Relaxed structures from a DFT study of Sn(NMe2)4 adsorbed on amorphous Si3N4 with 4.3 NH2 and 4.3 NH per nm²

They can include metastable forms and reference structures, such as a clean host or a free molecule. Learned potentials proposed many of the starting structures, and made any amorphous part.

A slab (C8H52N50Si31Sn), relaxed in r2SCAN+rVV10 with the first 39 atoms held:
142
Lattice="10.7284 0 0 0.5929 10.8538 0 0 0 33" pbc="T T F"
H 2.188 4.547 5
H 5.754 2.33 5.18
H 10.494 4.261 5.169
H 3.997 7.335 5.398
H 6.981 8.052 5.417
H 3.483 2.948 5.589
H 6.258 10.457 5.727
H 5.228 4.859 5.786
Si 1.007 4.577 5.898
H 1.956 8.568 6.009
H 10.335 1.802 6.179
N 3.734 6.919 6.282
Si 5.192 1.868 6.478
N 3.711 2.662 6.536
N 8.811 6.255 6.483
H 2.967 10.382 6.474
N 5.474 0.144 6.553
H 8.732 0.884 6.606
H 11.187 8.916 6.608
N 0.959 6.191 6.706
Si 7.428 7.49 6.714
N 8.138 0.096 6.828
Si 4.791 5.75 6.882
Si 2.231 7.385 6.867
N 10.335 8.554 7.019
N 1.193 3.546 7.276
Si 10.277 6.88 7.401
N 3.258 10.443 7.433
Si 10.619 2.415 7.501
N 6.178 6.616 7.522
Si 6.697 0.455 7.707
N 6.376 2.136 7.84
Si 2.889 3.427 7.774
Si 9.291 9.658 7.783
Si 8.696 4.95 7.914
N 7.897 8.588 7.904
N 9.094 3.269 7.985
N 3.942 4.813 8.137
N 2.371 7.853 8.543
Si 2.211 0.774 8.619
N 0.49 1.08 8.573
Si 3.513 9.247 8.626
Si 7.555 2.987 8.759
N 9.804 5.956 8.773
N 7.275 4.699 8.926
N 3.059 2.23 9.017
N 5.033 8.673 9.059
Si 6.727 8.967 9.14
Si 6.478 6.227 9.222
N 7.021 10.672 9.293
N 9.586 10.442 9.391
Si 3.944 5.063 9.849
N 3.326 10.519 9.822
Si 10.524 0.104 9.952
Si 1.927 7.034 10.126
N 7.121 7.604 10.141
N 8.079 2.144 10.183
N 5.053 6.258 10.229
Si 7.732 0.404 10.258
N 2.33 5.298 10.325
H 5.555 3.566 10.424
Si 10.001 5.672 10.427
Si 4.708 7.906 10.625
Si 3.605 2.389 10.675
N 4.601 3.745 10.722
N 10.545 4.026 10.677
N 11.08 6.944 10.831
N 0.843 9.517 10.75
Si 9.542 2.652 11.126
N 3.034 7.932 11.149
N 10.545 1.248 11.28
Si 4.198 10.581 11.309
Si 1.403 4.203 11.367
N 8.63 5.815 11.421
N 4.53 1.15 11.461
N 2.194 2.67 11.625
N 5.223 9.235 11.64
Si 7.891 7.348 11.679
Si 10.536 8.406 11.678
N 7.311 0.265 11.926
Si 2.068 9.218 11.917
H 8.395 5.038 12.021
N 8.947 8.562 12.062
H 8.157 10.149 12.25
Si 1.269 1.329 12.299
H 5.593 3.447 12.446
N 2.822 10.704 12.364
Si 5.935 1.101 12.457
H 5.497 8.975 12.582
N 8.981 3.106 12.71
H 7.205 3.115 12.776
H 6.111 6.304 12.825
N 6.218 2.792 12.929
N 1.142 4.788 12.986
H 0.788 5.738 13.027
N 6.702 7.119 12.95
N 0.936 8.604 13.025
H 9.622 3.775 13.129
H 8.87 2.347 13.377
H 4.152 4.534 13.398
H 1.945 4.718 13.597
H 1.086 7.935 13.763
N 0.97 1.723 13.944
H 7.128 7.032 13.866
H 0.629 2.658 14.129
H 4.344 6.161 14.059
N 5.663 0.54 14.177
H 7.046 9.413 14.169
H 4.607 10.043 14.219
H 3.562 0.893 14.271
C 4.264 5.097 14.329
H 0.462 1.036 14.484
H 8.239 10.681 14.46
C 4.302 0.168 14.61
C 7.214 10.376 14.663
H 8.168 4.689 14.891
H 3.328 4.996 14.906
N 5.422 4.673 15.087
Sn 6.017 2.699 15.165
H 9.702 3.951 15.386
N 8.026 2.691 15.562
C 8.629 4.017 15.618
H 4.28 0.127 15.697
H 7.072 10.245 15.738
H 5.611 6.465 16.152
H 3.356 3.328 16.274
C 5.484 5.391 16.347
H 8.23 0.818 16.507
H 9.687 1.807 16.467
C 8.596 1.84 16.591
H 8.547 4.482 16.614
H 2.951 1.689 16.789
N 5.021 2.21 16.904
C 3.614 2.546 16.989
H 6.328 5.056 16.95
H 4.573 5.278 16.958
H 8.402 2.197 17.615
H 4.773 0.232 17.687
H 6.42 0.887 17.75
C 5.367 1.152 17.825
H 3.375 2.918 17.996
H 5.186 1.486 18.857

A slab (C8H52N50Si31Sn), relaxed in r2SCAN+rVV10 with the first 39 atoms held:
142
Lattice="10.7284 0 0 0.5929 10.8538 0 0 0 33" pbc="T T F"
H 2.188 4.547 5
H 5.754 2.33 5.18
H 10.494 4.261 5.169
H 3.997 7.335 5.398
H 6.981 8.052 5.417
H 3.483 2.948 5.589
H 6.258 10.457 5.727
H 5.228 4.859 5.786
Si 1.007 4.577 5.898
H 1.956 8.568 6.009
H 10.335 1.802 6.179
N 3.734 6.919 6.282
Si 5.192 1.868 6.478
N 3.711 2.662 6.536
N 8.811 6.255 6.483
H 2.967 10.382 6.474
N 5.474 0.144 6.553
H 8.732 0.884 6.606
H 11.187 8.916 6.608
N 0.959 6.191 6.706
Si 7.428 7.49 6.714
N 8.138 0.096 6.828
Si 4.791 5.75 6.882
Si 2.231 7.385 6.867
N 10.335 8.554 7.019
N 1.193 3.546 7.276
Si 10.277 6.88 7.401
N 3.258 10.443 7.433
Si 10.619 2.415 7.501
N 6.178 6.616 7.522
Si 6.697 0.455 7.707
N 6.376 2.136 7.84
Si 2.889 3.427 7.774
Si 9.291 9.658 7.783
Si 8.696 4.95 7.914
N 7.897 8.588 7.904
N 9.094 3.269 7.985
N 3.942 4.813 8.137
N 2.371 7.853 8.543
Si 2.259 0.795 8.617
N 0.537 1.136 8.56
Si 3.486 9.262 8.63
Si 7.498 3.028 8.834
N 9.804 5.956 8.785
N 7.275 4.74 8.893
N 3.073 2.262 8.998
N 4.98 8.626 8.999
Si 6.639 8.918 9.04
Si 6.427 6.201 9.216
N 7.102 10.531 9.345
N 9.645 10.516 9.316
Si 3.925 5.097 9.825
N 3.424 10.559 9.809
Si 10.526 0.265 9.899
Si 1.962 7.075 10.1
N 7.041 7.591 10.098
N 2.308 5.353 10.297
N 5.017 6.286 10.252
N 7.792 2.448 10.446
Si 10.037 5.741 10.448
Si 8.427 10.335 10.511
Si 3.653 2.452 10.621
N 4.641 3.79 10.589
Si 4.699 7.947 10.615
N 0.962 9.68 10.61
N 11.104 7.058 10.743
N 10.524 4.106 10.827
N 3.032 7.997 11.14
N 4.738 1.27 11.242
N 10.49 1.35 11.271
Si 9.436 2.761 11.273
Si 4.371 10.709 11.267
Si 1.454 4.265 11.395
Si 10.641 8.572 11.431
N 8.96 8.862 11.385
Si 6.451 1.773 11.524
H 5.113 4.001 11.464
N 8.727 6.021 11.513
Si 7.921 7.507 11.543
N 2.228 2.712 11.585
N 5.256 9.279 11.59
Si 2.138 9.373 11.838
N 7.381 0.388 11.897
Si 1.276 1.418 12.246
H 8.576 5.311 12.221
N 2.938 10.836 12.32
H 5.774 9.122 12.448
H 7.844 10.67 12.719
N 6.205 2.898 12.789
N 8.985 3.176 12.904
H 1.432 6.042 12.889
N 0.871 8.791 12.879
N 1.47 5.03 12.965
N 7.026 7.632 13.032
H 6.969 3.449 13.151
H 6.4 6.866 13.252
H 8.548 2.384 13.368
H 5.458 2.735 13.441
H 9.837 3.344 13.438
H 0.675 4.75 13.543
H 1.045 8.092 13.598
N 0.776 1.911 13.809
H 3.697 6.316 13.791
H 7.608 7.808 13.842
H 3.522 3.952 13.929
H 3.746 8.066 14.018
H 0.162 1.28 14.305
H 1.451 2.326 14.448
H 8.717 5.694 14.549
C 3.599 7.109 14.536
H 3.825 2.329 14.557
H 10.085 6.815 14.561
C 3.735 3.39 14.839
N 2.268 7.08 15.13
C 9.559 6.06 15.153
H 4.709 3.707 15.251
H 4.412 7.016 15.276
N 10.441 4.955 15.468
H 2.201 9.141 15.476
H 8.913 3.532 15.645
N 2.651 3.538 15.788
Sn 1.657 5.306 15.987
H 9.133 6.557 16.043
C 2.082 8.208 16.04
C 9.77 3.91 16.22
H 10.449 3.072 16.393
H 1.071 8.201 16.455
H 2.827 1.664 16.703
H 2.795 8.227 16.878
C 2.861 2.727 16.976
H 9.386 4.245 17.197
H 3.839 2.907 17.45
H 2.088 2.92 17.72
N 1.594 5.524 18.024
H 10.328 6.167 18.055
H 3.652 5.157 18.225
C 0.511 6.248 18.649
C 2.838 5.669 18.746
H 0.73 7.321 18.788
H 3.138 6.721 18.884
H 11.022 5.834 19.645
H 2.762 5.223 19.749

A slab (H28N46Si31), relaxed in r2SCAN+rVV10 with the first 39 atoms held:
105
Lattice="10.7284 0 0 0.5929 10.8538 0 0 0 26" pbc="T T F"
H 2.188 4.547 5
H 5.754 2.33 5.18
H 10.494 4.261 5.169
H 3.997 7.335 5.398
H 6.981 8.052 5.417
H 3.483 2.948 5.589
H 6.258 10.457 5.727
H 5.228 4.859 5.786
Si 1.007 4.577 5.898
H 1.956 8.568 6.009
H 10.335 1.802 6.179
N 3.734 6.919 6.282
Si 5.192 1.868 6.478
N 3.711 2.662 6.536
N 8.811 6.255 6.483
H 2.967 10.382 6.474
N 5.474 0.144 6.553
H 8.732 0.884 6.606
H 11.187 8.916 6.608
N 0.959 6.191 6.706
Si 7.428 7.49 6.714
N 8.138 0.096 6.828
Si 4.791 5.75 6.882
Si 2.231 7.385 6.867
N 10.335 8.554 7.019
N 1.193 3.546 7.276
Si 10.277 6.88 7.401
N 3.258 10.443 7.433
Si 10.619 2.415 7.501
N 6.178 6.616 7.522
Si 6.697 0.455 7.707
N 6.376 2.136 7.84
Si 2.889 3.427 7.774
Si 9.291 9.658 7.783
Si 8.696 4.95 7.914
N 7.897 8.588 7.904
N 9.094 3.269 7.985
N 3.942 4.813 8.137
N 2.371 7.853 8.543
Si 2.171 0.792 8.596
N 0.461 1.083 8.571
Si 3.471 9.252 8.637
Si 7.544 2.977 8.784
N 9.815 5.951 8.782
N 7.285 4.707 8.925
N 3.049 2.229 9.01
N 5.02 8.75 9.106
Si 6.721 8.999 9.099
Si 6.458 6.201 9.214
N 7.033 10.671 9.27
N 9.6 10.377 9.4
Si 3.978 5.023 9.846
N 3.146 10.5 9.816
Si 10.52 0.081 9.978
N 8.124 2.095 10.146
N 5.051 6.248 10.233
Si 1.999 7.024 10.151
N 6.996 7.663 10.203
Si 7.737 0.367 10.284
N 2.363 5.29 10.321
Si 10.035 5.636 10.433
N 4.676 3.68 10.612
Si 4.841 7.93 10.649
Si 3.667 2.353 10.654
N 10.567 4.01 10.777
N 0.399 6.901 10.846
N 0.824 9.492 10.837
Si 9.5 2.632 11.157
N 3.118 7.976 11.183
N 4.505 1.034 11.319
N 10.534 1.235 11.297
H 5.349 3.842 11.345
Si 4.002 10.616 11.269
Si 1.466 4.175 11.391
N 8.632 5.796 11.395
N 2.233 2.622 11.613
Si 7.832 7.256 11.682
Si 10.609 8.314 11.702
N 5.207 9.388 11.781
N 7.317 0.06 11.869
H 8.42 4.978 11.97
Si 2.062 9.197 11.998
N 8.982 8.416 12.102
Si 5.725 0.154 12.207
H 8.627 9.401 12.196
Si 1.235 1.361 12.328
N 2.764 10.705 12.444
N 8.697 3.085 12.621
H 5.013 9.032 12.717
H 8.03 2.377 12.916
H 6.111 6.214 12.921
N 6.636 7.079 12.926
N 1.362 4.788 13.017
H 0.991 5.727 13.084
N 0.953 8.502 13.076
H 9.305 3.324 13.395
H 2.24 4.753 13.52
H 1.113 7.845 13.821
N 5.409 0.354 13.861
N 0.872 1.861 13.914
H 6.958 7.267 13.866
H 0.824 2.86 14.074
H 4.499 0.571 14.233
H 0.192 1.349 14.455
H 6.106 0.175 14.562
